Relaxed point defects in Mg3BeSe4 (I-42m)

Each is one defect in a periodic cell, named by the atoms that it adds and removes. Nearby atoms may have rearranged, and its site needn't be the most stable one. Unless it was free, the lattice is the bulk crystal's, which may come from another functional.

Mg in place of one Se atom (Be6Mg19Se23, charge -2), relaxed in r2SCAN:
48
Lattice="2.8837 -8.6511 -5.7115 2.8837 8.6511 -5.7115 8.6511 -2.8837 5.7115" pbc="T T T"
Mg 5.806 0.069 -11.177
Mg 5.78 -2.797 -8.574
Se 9.935 -1.117 -7.163
Se 7.121 -4.426 -7.145
Se 4.699 4.194 -7.107
Se 4.322 -1.382 -7.018
Mg 6.925 1.294 -6.604
Be 5.798 -5.698 -5.831
Mg 8.585 -2.811 -5.752
Be 11.312 0.056 -5.795
Mg 3.027 2.872 -5.655
Be 5.871 5.585 -5.713
Be 5.526 -0.216 -5.456
Se 7.16 -7.009 -4.585
Se 4.479 -4.38 -4.567
Se 10.237 -4.39 -4.457
Se 12.617 -1.259 -4.536
Se 4.516 6.92 -4.514
Se 10.233 1.364 -4.309
Se 7.219 4.437 -4.323
Se 6.997 -1.457 -4.236
Se 4.325 1.213 -4.16
Mg 3.177 -6.146 -3.253
Mg 5.399 -8.267 -3.186
Mg 8.642 -5.728 -2.953
Mg 8.642 -0.024 -2.882
Mg 5.841 2.842 -2.901
Mg 5.74 -3.101 -2.763
Mg 11.537 -2.828 -2.845
Mg 2.793 -0.078 -2.662
Mg 11.63 2.776 -2.71
Mg 8.596 5.876 -2.732
Se 9.842 -7.348 -1.4
Se 7.601 -4.077 -1.318
Se 4.241 -1.663 -1.282
Se 10.039 -1.488 -1.257
Se 1.495 1.607 -1.284
Se 7.403 1.576 -1.32
Se 10.035 4.254 -1.278
Mg 5.998 -5.647 -0.135
Mg 11.395 -5.802 -0.049
Mg 5.826 -0.032 -0.047
Be 8.708 2.936 -0.016
Be 8.767 -2.814 0.081
Se 10.007 1.598 1.307
Se 9.958 -4.23 1.42
Se 7.357 -1.559 1.367
Mg 8.654 0.056 2.852

Mg in place of one Se atom (Be6Mg19Se23, charge -4), loosely relaxed in r2SCAN:
48
Lattice="2.8837 -8.6511 -5.7115 2.8837 8.6511 -5.7115 8.6511 -2.8837 5.7115" pbc="T T T"
Mg 5.808 0.141 -10.845
Mg 5.802 -2.495 -8.538
Mg 6.142 0.44 -7.495
Se 10.163 -1.253 -7.267
Se 4.467 4.571 -7.193
Se 7.096 -4.307 -7.099
Se 4.218 -1.48 -6.677
Mg 4.085 2.137 -6.277
Mg 8.044 2.305 -6.213
Be 5.8 -5.666 -5.805
Mg 8.62 -2.677 -5.78
Be 5.697 -0.213 -5.231
Se 7.201 -6.954 -4.555
Se 12.616 -0.969 -4.596
Se 4.49 -4.423 -4.461
Se 9.979 1.378 -4.504
Se 7.155 4.265 -4.506
Se 4.716 6.965 -4.544
Se 10.276 -4.191 -4.39
Se 7.152 -1.452 -4.073
Se 4.445 1.161 -3.934
Mg 5.683 -8.419 -3.007
Mg 2.945 -5.804 -2.939
Mg 8.678 -5.552 -2.948
Mg 11.884 -2.721 -2.817
Mg 5.831 2.937 -2.786
Mg 11.299 2.87 -2.81
Mg 5.794 -3.087 -2.728
Mg 8.801 -0.029 -2.729
Mg 2.72 -0.094 -2.606
Se 9.842 -7.267 -1.472
Se 4.311 -1.613 -1.302
Se 7.48 1.664 -1.268
Se 7.383 -4.267 -1.203
Se 10.16 -1.556 -1.204
Se 1.473 1.63 -1.213
Se 10.004 4.379 -1.201
Be 8.423 -8.505 -0.202
Be 3.001 -3.01 -0.098
Mg 5.866 0.048 -0.067
Be 8.725 -2.869 -0.011
Mg 11.281 -5.912 0.144
Be 8.731 3.043 0.139
Se 7.394 -1.511 1.313
Se 10.015 1.795 1.43
Se 9.845 -4.212 1.462
Mg 5.781 -2.919 2.777
Mg 8.726 0.144 2.827

Mg in place of one Se atom (Be6Mg19Se23, charge +3, atomic moments summing to 0.2 μB), relaxed in r2SCAN:
48
Lattice="2.8837 -8.6511 -5.7115 2.8837 8.6511 -5.7115 8.6511 -2.8837 5.7115" pbc="T T T"
Mg 5.728 -2.936 -8.621
Se 7.022 -4.456 -7.06
Se 4.369 -1.374 -7.095
Se 10.056 -1.261 -7.032
Se 4.551 4.312 -7.042
Be 5.725 -5.803 -5.789
Mg 8.59 -2.938 -5.727
Mg 2.895 2.921 -5.667
Be 5.335 -0.383 -5.485
Mg 7.45 1.656 -5.426
Se 7.026 -7.085 -4.461
Se 4.461 -4.46 -4.465
Se 10.23 -4.465 -4.481
Se 12.795 -1.321 -4.481
Se 7.089 -1.17 -4.472
Se 10.05 1.421 -4.521
Se 7.158 4.254 -4.495
Se 4.425 6.989 -4.47
Se 4.516 1.306 -4.4
Mg 5.765 -8.714 -3.046
Mg 2.871 -5.775 -3.032
Mg 8.669 -5.818 -2.978
Mg 5.72 -2.871 -2.917
Mg 11.502 -2.892 -2.943
Mg 2.795 -0.061 -2.876
Mg 8.696 0.015 -2.759
Mg 11.615 2.748 -2.772
Mg 5.764 2.888 -2.726
Mg 8.516 5.804 -2.738
Se 7.503 -4.046 -1.574
Se 9.879 -7.417 -1.417
Se 4.156 -1.616 -1.38
Se 1.535 1.542 -1.386
Se 9.936 4.128 -1.433
Se 10.09 -1.508 -1.343
Se 7.311 1.515 -1.301
Be 8.749 -2.797 -0.183
Be 8.586 -8.637 -0.086
Mg 11.438 -5.883 -0.094
Be 2.914 -2.943 -0.073
Mg 5.702 -0.059 -0.037
Be 8.638 2.851 -0.041
Mg 6.876 -4.615 0.754
Se 9.854 -4.273 1.244
Se 7.256 -1.739 1.257
Se 9.905 1.54 1.296
Mg 8.596 -0.085 2.788
Mg 8.619 -2.928 5.619

Mg in place of one Se atom (Be6Mg19Se23, charge +1, atomic moments summing to 0.4 μB), relaxed in r2SCAN:
48
Lattice="2.8837 -8.6511 -5.7115 2.8837 8.6511 -5.7115 8.6511 -2.8837 5.7115" pbc="T T T"
Mg 5.823 -2.902 -8.616
Se 7.116 -4.458 -7.079
Se 4.523 -1.252 -7.084
Se 10.205 -1.234 -7.061
Se 4.535 4.437 -7.07
Mg 6.452 0.658 -6.36
Be 5.817 -5.799 -5.782
Mg 8.7 -2.909 -5.778
Mg 2.917 -2.849 -5.628
Be 4.907 -0.862 -4.9
Se 4.522 -4.507 -4.463
Se 7.121 -1.234 -4.49
Se 4.527 1.332 -4.469
Se 10.204 1.346 -4.457
Se 7.139 -7.015 -4.415
Se 10.275 -4.424 -4.425
Se 12.898 -1.268 -4.405
Se 7.097 4.434 -4.423
Se 4.485 7.129 -4.382
Mg 5.787 -8.513 -2.906
Mg 3.036 -5.794 -2.882
Mg 8.712 -5.717 -2.87
Mg 5.65 -2.8 -2.945
Mg 11.532 -2.816 -2.91
Mg 2.912 -0.099 -2.92
Mg 8.675 0.057 -2.853
Mg 5.832 2.878 -2.84
Se 7.357 -4.063 -1.455
Se 9.978 -1.536 -1.351
Se 1.64 1.55 -1.396
Se 9.987 4.216 -1.352
Se 10.006 -7.292 -1.325
Se 4.204 -1.547 -1.264
Se 7.372 1.583 -1.31
Mg 11.53 0.048 -0.055
Be 8.69 -8.603 -0.032
Mg 5.919 -5.586 -0.049
Be 2.902 -2.866 0.005
Be 8.631 -2.821 -0.037
Mg 0.035 0.029 -0.049
Mg 5.797 0.018 0.021
Be 8.702 2.918 -0.02
Se 9.893 -4.169 1.268
Se 7.357 -1.547 1.322
Se 9.991 1.594 1.3
Mg 8.669 -5.771 2.835
Mg 5.768 -2.849 2.841
Mg 8.688 0.02 2.856

Mg in place of one Se atom (Be6Mg19Se23, charge -1, atomic moments summing to 0.4 μB), relaxed in r2SCAN:
48
Lattice="2.8837 -8.6511 -5.7115 2.8837 8.6511 -5.7115 8.6511 -2.8837 5.7115" pbc="T T T"
Mg 5.763 0.007 -11.317
Mg 5.789 -2.84 -8.589
Se 9.942 -1.081 -7.162
Se 7.121 -4.427 -7.12
Se 4.72 4.156 -7.107
Se 4.39 -1.34 -7.033
Mg 6.954 1.368 -6.577
Be 5.809 -5.701 -5.803
Mg 8.628 -2.818 -5.771
Be 11.36 0.065 -5.807
Mg 2.978 2.878 -5.688
Be 5.855 5.601 -5.737
Be 5.506 -0.259 -5.408
Se 12.636 -1.318 -4.588
Se 4.46 6.915 -4.559
Se 7.123 -7.017 -4.523
Se 4.493 -4.389 -4.522
Se 10.234 -4.403 -4.448
Se 7.049 -1.407 -4.274
Se 10.314 1.332 -4.265
Se 7.17 4.519 -4.27
Se 4.368 1.248 -4.222
Mg 3.123 -6.164 -3.302
Mg 5.369 -8.36 -3.209
Mg 8.641 -5.73 -2.932
Mg 11.528 -2.833 -2.867
Mg 8.665 0.003 -2.854
Mg 5.845 2.861 -2.874
Mg 5.752 -3.017 -2.786
Mg 2.808 -0.049 -2.71
Mg 11.692 2.777 -2.708
Mg 8.604 5.92 -2.72
Se 9.891 -7.324 -1.388
Se 7.493 -4.129 -1.302
Se 4.221 -1.637 -1.297
Se 10.014 -1.532 -1.271
Se 1.517 1.607 -1.29
Se 7.379 1.563 -1.307
Se 9.999 4.206 -1.339
Mg 11.45 -5.783 -0.034
Mg 5.793 -0.024 -0.015
Be 8.692 2.918 -0.019
Mg 5.99 -5.62 0.137
Be 8.718 -2.842 0.059
Se 9.997 1.589 1.302
Se 9.965 -4.22 1.391
Se 7.351 -1.562 1.36
Mg 8.656 0.043 2.844

Mg in place of one Se atom (Be6Mg19Se23, charge -3, atomic moments summing to 0.3 μB), relaxed in r2SCAN:
48
Lattice="2.8837 -8.6511 -5.7115 2.8837 8.6511 -5.7115 8.6511 -2.8837 5.7115" pbc="T T T"
Mg 5.799 0.151 -10.913
Mg 5.803 -2.657 -8.581
Mg 6.137 0.5 -7.464
Se 10.127 -1.236 -7.258
Se 4.493 4.548 -7.164
Se 7.117 -4.326 -7.064
Se 4.333 -1.489 -6.73
Mg 3.977 2.16 -6.246
Mg 8.197 2.43 -6.169
Be 5.805 -5.676 -5.78
Mg 8.682 -2.734 -5.746
Be 5.56 -0.165 -5.189
Se 12.586 -1.01 -4.621
Se 7.209 -6.955 -4.543
Se 10.024 1.395 -4.488
Se 7.152 4.292 -4.476
Se 4.668 6.984 -4.504
Se 4.494 -4.448 -4.402
Se 10.311 -4.234 -4.371
Se 7.156 -1.369 -4.172
Se 4.376 1.194 -3.911
Mg 5.69 -8.379 -3.023
Mg 2.84 -5.818 -2.997
Mg 8.683 -5.569 -2.937
Mg 5.806 -2.982 -2.776
Mg 11.865 -2.722 -2.817
Mg 5.836 2.929 -2.777
Mg 11.347 2.875 -2.811
Mg 8.809 -0.013 -2.741
Mg 2.682 -0.105 -2.586
Se 9.866 -7.258 -1.457
Se 4.288 -1.602 -1.285
Se 7.477 1.647 -1.274
Se 7.35 -4.24 -1.25
Se 10.13 -1.593 -1.226
Se 1.472 1.642 -1.202
Se 10.018 4.361 -1.207
Be 8.422 -8.498 -0.21
Be 2.995 -2.999 -0.057
Mg 5.869 0.039 -0.052
Be 8.7 -2.891 -0.004
Mg 11.356 -5.91 0.123
Be 8.745 3.007 0.117
Se 7.393 -1.532 1.317
Se 9.883 -4.233 1.422
Se 10.025 1.717 1.377
Mg 5.78 -2.903 2.804
Mg 8.715 0.121 2.823

Mg in place of one Se atom (Be6Mg19Se23, charge -5, atomic moments summing to 0.2 μB), loosely relaxed in r2SCAN:
48
Lattice="2.8837 -8.6511 -5.7115 2.8837 8.6511 -5.7115 8.6511 -2.8837 5.7115" pbc="T T T"
Mg 5.744 0.072 -10.67
Mg 5.649 -2.409 -8.635
Mg 6.134 0.362 -7.504
Se 10.168 -1.203 -7.278
Se 4.503 4.55 -7.207
Se 7.031 -4.261 -7.144
Se 4.216 -1.474 -6.553
Mg 4.108 2.091 -6.336
Mg 7.931 2.226 -6.172
Be 5.794 -5.663 -5.832
Mg 8.573 -2.633 -5.834
Be 5.709 -0.186 -5.193
Se 7.219 -6.935 -4.581
Se 12.64 -0.896 -4.571
Se 10.225 -4.187 -4.451
Se 9.982 1.395 -4.499
Se 7.166 4.29 -4.478
Se 4.745 6.942 -4.526
Se 4.525 -4.44 -4.446
Se 7.159 -1.446 -4.043
Se 4.433 1.202 -3.933
Mg 5.655 -8.359 -3.048
Mg 8.679 -5.531 -2.959
Mg 3.054 -5.865 -2.916
Mg 11.998 -2.833 -2.91
Mg 11.31 2.861 -2.793
Mg 5.805 2.986 -2.778
Mg 5.806 -3.11 -2.702
Mg 8.842 -0.041 -2.729
Mg 2.719 -0.073 -2.599
Se 9.856 -7.233 -1.474
Se 4.314 -1.608 -1.311
Se 10.214 -1.6 -1.257
Se 7.469 1.659 -1.304
Se 7.434 -4.24 -1.193
Se 1.451 1.611 -1.187
Se 9.997 4.366 -1.215
Be 8.444 -8.478 -0.189
Be 3.01 -3.013 -0.09
Mg 5.874 0.051 -0.078
Be 8.766 -2.859 -0.028
Be 8.706 3.044 0.117
Mg 11.284 -5.935 0.213
Se 7.4 -1.508 1.301
Se 9.962 1.741 1.39
Se 9.84 -4.204 1.487
Mg 5.783 -2.904 2.79
Mg 8.719 0.123 2.848

Be in place of one Se atom (Be7Mg18Se23, charge +2), loosely relaxed in r2SCAN:
48
Lattice="2.8837 -8.6511 -5.7115 2.8837 8.6511 -5.7115 8.6511 -2.8837 5.7115" pbc="T T T"
Mg 5.79 -2.913 -8.572
Se 4.485 -1.294 -7.067
Se 7.079 -4.444 -7.009
Se 10.26 -1.359 -7.033
Se 4.528 4.336 -6.989
Be 5.863 2.869 -5.804
Be 5.782 -5.77 -5.707
Mg 2.918 -2.942 -5.73
Mg 8.67 -2.903 -5.702
Be 5.585 -0.22 -5.551
Se 10.19 1.277 -4.487
Se 4.559 1.454 -4.512
Se 7.025 4.336 -4.48
Se 7.105 -7.063 -4.388
Se 4.502 -4.475 -4.389
Se 10.265 -4.448 -4.408
Se 7.089 -1.278 -4.416
Se 4.457 7.07 -4.4
Se 12.938 -1.296 -4.348
Mg 5.952 -8.78 -2.987
Mg 8.714 -5.761 -2.862
Mg 5.803 -2.903 -2.867
Mg 11.549 -2.854 -2.891
Mg 8.665 0.018 -2.868
Mg 3.156 -5.936 -2.792
Mg 2.853 -0.026 -2.823
Mg 8.72 5.688 -2.832
Mg 5.804 2.891 -2.69
Se 9.924 -1.615 -1.357
Se 9.982 -7.364 -1.332
Se 7.35 -4.226 -1.347
Se 4.218 -1.577 -1.342
Se 7.374 1.539 -1.287
Se 1.607 1.578 -1.338
Se 10.034 4.109 -1.339
Mg 5.725 -5.919 -0.279
Be 8.719 -8.663 0.003
Be 8.639 -2.931 -0.01
Be 2.888 -2.824 -0.021
Mg 5.794 -0.029 0.025
Mg 11.348 0.016 -0.046
Be 8.673 2.878 0.014
Se 10.026 -4.209 1.289
Se 7.334 -1.645 1.32
Se 9.941 1.575 1.358
Mg 8.647 -5.805 2.722
Mg 8.634 -0.044 2.851
Mg 8.659 -2.875 5.675

Be in place of one Se atom (Be7Mg18Se23, charge +4), relaxed in r2SCAN:
48
Lattice="2.8837 -8.6511 -5.7115 2.8837 8.6511 -5.7115 8.6511 -2.8837 5.7115" pbc="T T T"
Mg 5.804 -2.95 -8.575
Se 4.533 -1.261 -7.118
Se 7.085 -4.469 -7.032
Se 10.115 -1.298 -7.014
Se 4.574 4.254 -7.01
Be 5.787 -5.798 -5.768
Mg 8.631 -2.951 -5.681
Be 5.505 -0.387 -5.453
Be 5.514 3.185 -5.409
Se 4.533 -4.421 -4.474
Se 12.793 -1.454 -4.525
Se 4.591 1.441 -4.512
Se 7.05 4.329 -4.452
Se 4.435 6.975 -4.492
Se 7.109 -7.069 -4.448
Se 10.243 -4.494 -4.424
Se 7.087 -1.303 -4.387
Se 10.337 1.234 -4.331
Mg 2.629 -5.536 -3.425
Mg 6.056 -8.93 -3.236
Mg 8.718 -5.834 -2.898
Mg 11.497 -2.919 -2.896
Mg 5.803 -2.929 -2.847
Mg 2.833 -0.03 -2.792
Mg 8.671 -0.026 -2.846
Mg 5.846 2.815 -2.57
Mg 8.746 5.834 -2.641
Se 7.45 -4.193 -1.403
Se 9.936 -1.653 -1.36
Se 4.25 -1.576 -1.355
Se 9.975 -7.394 -1.336
Se 7.44 1.484 -1.257
Se 1.59 1.575 -1.35
Se 9.997 4.093 -1.337
Be 8.671 -8.682 -0.075
Mg 11.587 -5.776 -0.142
Be 2.946 -2.787 -0.079
Be 8.686 -2.926 -0.003
Mg 5.84 -0.042 0.021
Mg 11.261 -0.039 -0.029
Be 8.677 2.849 0.041
Mg 6.293 -5.486 0.319
Se 10.065 -4.232 1.289
Se 7.315 -1.703 1.332
Se 9.945 1.562 1.371
Mg 8.705 -5.729 2.832
Mg 8.623 -0.064 2.83
Mg 8.693 -2.927 5.612

Be in place of one Se atom (Be7Mg18Se23, charge -2), loosely relaxed in r2SCAN:
48
Lattice="2.8837 -8.6511 -5.7115 2.8837 8.6511 -5.7115 8.6511 -2.8837 5.7115" pbc="T T T"
Mg 5.775 0.016 -11.322
Mg 5.777 -2.808 -8.571
Se 7.11 -4.435 -7.113
Se 10.02 -1.142 -7.114
Se 4.655 4.272 -7.075
Se 4.361 -1.383 -7.008
Be 6.981 1.247 -6.726
Be 5.8 -5.711 -5.773
Mg 8.647 2.77 -5.814
Mg 8.606 -2.82 -5.745
Be 5.734 0.006 -5.656
Be 11.418 0.024 -5.747
Mg 2.977 2.859 -5.715
Be 5.824 5.681 -5.69
Se 7.124 -7.029 -4.497
Se 4.462 -4.453 -4.463
Se 12.741 -1.297 -4.482
Se 10.227 -4.415 -4.438
Se 4.497 7.035 -4.447
Se 7.022 -1.397 -4.31
Se 4.369 1.26 -4.276
Se 10.285 1.326 -4.307
Se 7.166 4.486 -4.343
Mg 3.181 -6.166 -2.978
Mg 5.428 -8.242 -2.94
Mg 8.63 -5.727 -2.897
Mg 8.644 -0.019 -2.91
Mg 5.815 2.866 -2.932
Mg 5.759 -2.998 -2.808
Mg 11.564 -2.869 -2.846
Mg 2.838 -0.03 -2.765
Mg 11.635 2.798 -2.753
Mg 8.594 5.875 -2.782
Se 9.902 -7.344 -1.374
Se 7.423 -4.177 -1.274
Se 4.217 -1.609 -1.303
Se 9.986 -1.551 -1.301
Se 1.531 1.597 -1.301
Se 7.376 1.576 -1.34
Se 9.996 4.227 -1.326
Mg 11.466 -5.813 -0.006
Be 8.688 -2.87 0.03
Mg 5.792 -0.002 -0.029
Be 8.678 2.914 -0.022
Se 7.351 -1.549 1.345
Se 10.005 1.592 1.286
Se 9.954 -4.218 1.38
Mg 8.668 0.046 2.842

Be in place of one Se atom (Be7Mg18Se23, charge -4), loosely relaxed in r2SCAN:
48
Lattice="2.8837 -8.6511 -5.7115 2.8837 8.6511 -5.7115 8.6511 -2.8837 5.7115" pbc="T T T"
Mg 5.773 0.177 -11.058
Mg 5.793 -2.747 -8.508
Mg 8.171 0.238 -8.51
Be 6.191 0.932 -7.322
Se 10.049 -1.216 -7.234
Se 4.45 4.614 -7.225
Se 7.161 -4.392 -7
Se 4.328 -1.58 -6.79
Mg 4.251 2.195 -6.264
Mg 7.817 2.301 -6.079
Be 5.76 5.703 -5.766
Be 5.808 -5.697 -5.708
Mg 8.758 -2.807 -5.679
Be 5.855 -0.173 -5.592
Se 12.627 -1.014 -4.606
Se 9.96 1.41 -4.506
Se 4.517 7.011 -4.479
Se 7.077 -7.011 -4.384
Se 4.497 -4.406 -4.408
Se 7.056 4.358 -4.432
Se 10.37 -4.27 -4.283
Se 7.207 -1.409 -4.202
Se 4.549 1.102 -4
Mg 2.972 -5.846 -2.948
Mg 8.644 -5.566 -2.902
Mg 11.302 2.911 -2.859
Mg 5.804 -2.947 -2.754
Mg 5.832 2.877 -2.756
Mg 12.101 -2.664 -2.689
Mg 2.77 -0.053 -2.676
Mg 8.825 -0.049 -2.725
Se 9.83 -7.281 -1.436
Se 7.378 -4.165 -1.232
Se 4.251 -1.574 -1.243
Se 10.232 -1.538 -1.201
Se 1.512 1.646 -1.247
Se 7.453 1.609 -1.217
Se 9.949 4.369 -1.241
Be 8.385 -8.526 -0.181
Be 8.758 -2.838 -0.04
Mg 5.787 0.071 0.047
Mg 11.334 -5.904 0.108
Be 8.736 2.984 0.154
Se 7.379 -1.516 1.336
Se 9.885 -4.195 1.417
Se 10.041 1.67 1.372
Mg 5.71 -2.848 2.806
Mg 8.695 0.135 2.832

Be in place of one Se atom (Be7Mg18Se23, charge +3, atomic moments summing to 0.3 μB), relaxed in r2SCAN:
48
Lattice="2.8837 -8.6511 -5.7115 2.8837 8.6511 -5.7115 8.6511 -2.8837 5.7115" pbc="T T T"
Mg 5.789 -2.941 -8.565
Se 4.481 -1.311 -7.081
Se 7.078 -4.469 -7.016
Se 10.236 -1.373 -7.015
Se 4.509 4.351 -6.984
Be 5.782 -5.79 -5.724
Mg 8.653 -2.939 -5.697
Be 5.767 3.007 -5.714
Be 5.498 -0.361 -5.47
Se 4.598 1.445 -4.553
Se 10.218 1.257 -4.452
Se 7.029 4.359 -4.463
Se 7.114 -7.063 -4.405
Se 4.517 -4.453 -4.411
Se 10.263 -4.464 -4.413
Se 7.088 -1.302 -4.408
Se 12.884 -1.341 -4.395
Se 4.442 7.033 -4.424
Mg 6.083 -8.916 -3.134
Mg 2.926 -5.741 -2.994
Mg 8.726 -5.787 -2.875
Mg 5.807 -2.906 -2.851
Mg 11.525 -2.879 -2.883
Mg 8.654 0.004 -2.86
Mg 2.84 -0.023 -2.805
Mg 8.758 5.722 -2.765
Mg 5.808 2.858 -2.669
Se 7.404 -4.2 -1.367
Se 9.927 -1.615 -1.361
Se 9.971 -7.382 -1.333
Se 4.232 -1.564 -1.34
Se 7.4 1.539 -1.289
Se 1.598 1.579 -1.336
Se 10.038 4.099 -1.326
Mg 11.557 -5.826 -0.055
Be 8.706 -8.673 -0.027
Mg 5.923 -5.726 -0.046
Be 8.665 -2.911 -0.003
Be 2.901 -2.789 -0.044
Mg 5.828 -0.014 0.013
Mg 11.318 -0.007 -0.028
Be 8.68 2.869 0.026
Se 10.043 -4.206 1.285
Se 7.332 -1.655 1.322
Se 9.937 1.564 1.366
Mg 8.638 -5.764 2.721
Mg 8.63 -0.049 2.85
Mg 8.673 -2.888 5.664

Be in place of one Se atom (Be7Mg18Se23, charge +1, atomic moments summing to 0.3 μB), relaxed in r2SCAN:
48
Lattice="2.8837 -8.6511 -5.7115 2.8837 8.6511 -5.7115 8.6511 -2.8837 5.7115" pbc="T T T"
Mg 5.791 -2.8 -8.558
Mg 6.14 2.491 -8.433
Se 10.288 -1.337 -7.108
Se 7.058 -4.357 -6.988
Se 4.525 -1.164 -7.026
Se 4.563 4.223 -6.975
Mg 8.576 2.507 -6.129
Be 5.8 -5.751 -5.703
Mg 2.983 -2.905 -5.727
Mg 8.657 -2.775 -5.713
Be 5.705 0.215 -5.682
Be 5.757 2.65 -5.703
Se 7.184 -7.066 -4.492
Se 7.037 -1.157 -4.457
Se 10.216 1.231 -4.5
Se 7.043 4.199 -4.53
Se 4.485 -4.517 -4.356
Se 10.239 -4.387 -4.434
Se 12.966 -1.321 -4.364
Se 4.542 7.073 -4.389
Se 4.363 1.461 -4.307
Mg 5.858 -8.532 -2.894
Mg 8.705 -5.755 -2.899
Mg 5.824 -2.887 -2.925
Mg 11.555 -2.841 -2.886
Mg 8.658 0.011 -2.88
Mg 8.695 5.643 -2.875
Mg 2.813 -0.075 -2.778
Mg 5.752 2.916 -2.649
Se 7.319 -4.258 -1.359
Se 10.049 4.094 -1.355
Se 10.008 -7.328 -1.338
Se 4.218 -1.637 -1.345
Se 9.91 -1.613 -1.34
Se 1.593 1.58 -1.325
Se 7.383 1.553 -1.296
Be 8.747 -8.686 -0.031
Be 8.625 -2.974 -0.02
Be 2.911 -2.912 -0.009
Mg 5.808 -0.068 -0.019
Mg 0.042 -0.034 -0.02
Mg 11.316 0.026 0.02
Be 8.658 2.907 0.014
Se 10.007 -4.254 1.302
Se 7.342 -1.664 1.314
Se 9.923 1.636 1.393
Mg 8.671 -5.885 2.741
Mg 8.632 -0.042 2.853

Be in place of one Se atom (Be7Mg18Se23, charge -1, atomic moments summing to 0.3 μB), loosely relaxed in r2SCAN:
48
Lattice="2.8837 -8.6511 -5.7115 2.8837 8.6511 -5.7115 8.6511 -2.8837 5.7115" pbc="T T T"
Mg 5.765 -2.808 -8.57
Se 7.103 -4.421 -7.103
Se 10.084 -1.184 -7.1
Se 4.595 4.317 -7.058
Se 4.372 -1.365 -7.006
Be 6.955 1.179 -6.715
Be 5.8 -5.709 -5.777
Mg 14.401 -2.886 -5.698
Mg 8.608 -2.822 -5.732
Be 11.482 0.001 -5.736
Mg 2.948 2.852 -5.69
Be 5.793 5.721 -5.688
Be 5.688 -0.014 -5.623
Se 7.139 -7.014 -4.5
Se 4.478 -4.444 -4.452
Se 10.241 -4.402 -4.443
Se 12.83 -1.3 -4.417
Se 10.238 1.292 -4.369
Se 7.12 4.435 -4.393
Se 4.485 7.11 -4.405
Se 7.031 -1.372 -4.316
Se 4.364 1.258 -4.268
Mg 5.593 -8.291 -2.914
Mg 3.161 -6.004 -2.907
Mg 8.674 -5.727 -2.907
Mg 8.643 -0.033 -2.876
Mg 5.785 2.855 -2.895
Mg 5.761 -2.952 -2.817
Mg 11.558 -2.87 -2.841
Mg 2.824 -0.04 -2.77
Mg 11.586 2.792 -2.809
Mg 8.594 5.824 -2.837
Se 9.919 -7.352 -1.364
Se 9.975 4.203 -1.356
Se 7.41 -4.186 -1.308
Se 4.2 -1.609 -1.296
Se 9.98 -1.565 -1.294
Se 1.538 1.599 -1.305
Se 7.371 1.574 -1.337
Mg 5.799 -5.82 -0.109
Mg 11.476 -5.802 -0.009
Be 8.678 -2.884 0.03
Mg 5.795 -0.012 -0.033
Be 8.67 2.906 -0.022
Se 7.346 -1.568 1.334
Se 9.998 1.6 1.29
Se 9.942 -4.229 1.368
Mg 8.667 0.035 2.832

Be in place of one Se atom (Be7Mg18Se23, charge -3, atomic moments summing to 0.4 μB), loosely relaxed in r2SCAN:
48
Lattice="2.8837 -8.6511 -5.7115 2.8837 8.6511 -5.7115 8.6511 -2.8837 5.7115" pbc="T T T"
Mg 5.7 -2.837 -8.594
Mg 8.296 0.387 -8.436
Se 10.076 -1.201 -7.184
Se 4.506 4.581 -7.128
Se 7.09 -4.373 -7.033
Se 4.413 -1.379 -6.968
Be 6.512 1.226 -7.027
Mg 4.219 2.09 -6.315
Mg 8.249 2.485 -5.895
Be 11.397 0.004 -5.809
Be 5.79 -5.688 -5.715
Mg 8.648 -2.77 -5.724
Mg 14.374 -2.842 -5.658
Be 5.712 5.782 -5.679
Be 5.993 0.17 -5.366
Se 12.727 -1.234 -4.524
Se 7.063 -7.022 -4.411
Se 4.469 -4.367 -4.449
Se 10.198 -4.376 -4.397
Se 10.143 1.311 -4.407
Se 7.049 4.43 -4.405
Se 4.446 7.149 -4.373
Se 7.173 -1.377 -4.162
Se 4.47 1.168 -3.958
Mg 2.999 -5.861 -2.957
Mg 8.596 -5.669 -2.861
Mg 11.648 -2.879 -2.852
Mg 5.811 2.929 -2.772
Mg 11.425 2.858 -2.835
Mg 5.751 -2.938 -2.739
Mg 2.739 -0.074 -2.686
Mg 8.809 -0.045 -2.703
Se 9.876 -7.33 -1.384
Se 1.495 1.65 -1.283
Se 7.398 1.587 -1.272
Se 9.9 4.27 -1.327
Se 7.31 -4.233 -1.201
Se 4.206 -1.559 -1.222
Se 10.178 -1.585 -1.203
Mg 11.455 -5.785 -0.045
Be 8.712 -2.89 -0.02
Mg 5.773 0.058 0.025
Be 8.676 2.905 0.1
Se 7.354 -1.539 1.319
Se 10.009 1.601 1.253
Se 9.916 -4.232 1.372
Mg 5.692 -2.827 2.812
Mg 8.681 0.118 2.785
